Relaxed structures: CdS0.8125Se0.1875/Zn0.875Mg0.125Se on InP(001)

Each layer is strained to the substrate's lattice, and an alloy is one quasirandom cell.

Bulk Zn0.875Mg0.125Se, strained in its (001) plane (2 Mg, 16 Se and 14 Zn atoms), relaxed in r2SCAN+rVV10:
32
Lattice="8.3226 0 0 0 8.3226 0 0 0 10.8385" pbc="T T T"
Zn 0.016 0.009 0.69
Zn 4.147 0.017 0.69
Zn 0.017 4.148 0.695
Mg 4.149 4.159 0.703
Se 6.244 8.321 2.029
Se 2.08 0.005 2.051
Se 2.019 4.159 2.104
Se 6.308 4.163 2.083
Zn 2.065 2.067 3.399
Zn 6.26 2.066 3.396
Zn 2.064 6.257 3.412
Zn 6.26 6.256 3.406
Se 0.008 2.072 4.742
Se 4.155 2.08 4.714
Se 4.162 6.241 4.742
Se 0.001 6.248 4.77
Zn 0.014 0.016 6.084
Zn 4.146 0.017 6.071
Zn 0.015 4.143 6.088
Zn 4.147 4.143 6.079
Se 2.075 0.001 7.433
Se 6.245 0.062 7.379
Se 6.24 4.095 7.401
Se 2.082 4.159 7.455
Zn 2.071 2.064 8.794
Zn 6.255 2.064 8.789
Zn 2.063 6.256 8.794
Mg 6.245 6.255 8.78
Se 4.163 2.027 10.117
Se 0.002 2.078 10.161
Se 0.053 6.24 10.206
Se 4.099 6.305 10.161

A superlattice of the two layers (24 Cd, 3 Mg, 20 S, 28 Se and 21 Zn atoms), relaxed in r2SCAN:
96
Lattice="8.3226 0 0 0 8.3226 0 0 0 34.1084" pbc="T T T"
Cd 4.165 0 0.777
Cd 8.32 0.014 0.79
Cd 4.166 4.166 0.769
Cd 8.32 4.152 0.753
S 2.083 0.018 2.242
S 6.24 0.018 2.249
S 2.077 4.145 2.226
S 6.248 4.146 2.233
Cd 2.091 2.086 3.731
Cd 6.232 2.086 3.736
Cd 2.034 6.239 3.667
Cd 6.289 6.239 3.674
S 0.001 2.082 5.183
S 4.16 2.083 5.215
S 0.002 6.242 5.186
Se 4.159 6.241 5.214
Cd 0 0.002 6.645
Cd 0 4.161 6.645
Cd 4.16 0.056 6.75
Cd 4.16 4.107 6.75
S 2.045 0.007 8.162
S 6.276 0.007 8.16
S 2.045 4.155 8.159
S 6.275 4.155 8.158
Cd 2.019 2.083 9.63
Cd 6.301 2.083 9.629
Cd 2.024 6.24 9.618
Cd 6.296 6.24 9.618
Se 4.16 2.083 11.163
S 8.321 2.088 11.154
Se 4.16 6.236 11.162
S 8.321 6.232 11.156
Cd -0.001 0.004 12.6
Cd 8.322 4.154 12.633
Cd 4.16 4.16 12.78
Cd 4.16 8.32 12.767
S 2.024 0.012 14.141
S 6.296 0.013 14.139
S 2.034 4.142 14.174
S 6.286 4.141 14.173
Cd 6.278 2.059 15.649
Cd 1.981 6.253 15.592
Cd 6.34 6.254 15.588
Cd 2.043 2.06 15.651
S 4.162 2.007 17.076
Se 4.163 6.302 17.064
S 8.321 2.079 17.174
S 8.32 6.242 17.18
Zn 8.321 0.005 18.365
Zn 4.161 0.051 18.377
Mg 4.166 4.092 18.36
Zn 0 4.155 18.372
Se 2.075 0.004 19.711
Se 6.246 0.009 19.723
Se 2.026 4.162 19.751
Se 6.299 4.158 19.763
Zn 2.058 2.072 21.061
Zn 6.265 2.073 21.086
Zn 2.066 6.254 21.076
Zn 6.255 6.256 21.079
Se 0.014 2.076 22.424
Se 4.147 2.083 22.388
Se 0.002 6.248 22.437
Se 4.158 6.242 22.416
Zn 4.144 0.018 23.747
Zn 0.014 0.014 23.759
Zn 0.016 4.148 23.767
Zn 4.144 4.145 23.755
Se 2.075 0 25.112
Se 6.245 0.054 25.06
Se 6.24 4.101 25.082
Se 2.082 4.163 25.134
Zn 2.069 2.065 26.471
Zn 6.257 2.062 26.463
Zn 2.065 6.259 26.479
Mg 6.25 6.252 26.471
Se 4.163 2.029 27.795
Se 0.003 2.082 27.844
Se 4.103 6.3 27.846
Se 0.057 6.241 27.894
Zn 0.021 0.015 29.217
Zn 4.145 0.019 29.209
Zn 0.023 4.148 29.228
Mg 4.149 4.154 29.222
Se 6.243 0.003 30.547
Se 2.084 0.013 30.582
Se 2.028 4.154 30.639
Se 6.304 4.164 30.602
Zn 6.251 2.066 31.92
Zn 2.072 6.262 31.941
Zn 6.258 6.262 31.923
Zn 2.079 2.066 31.954
Se 4.174 2.079 33.26
Se 8.316 2.066 33.264
Se 4.169 6.248 33.253
Se 8.321 6.262 33.28
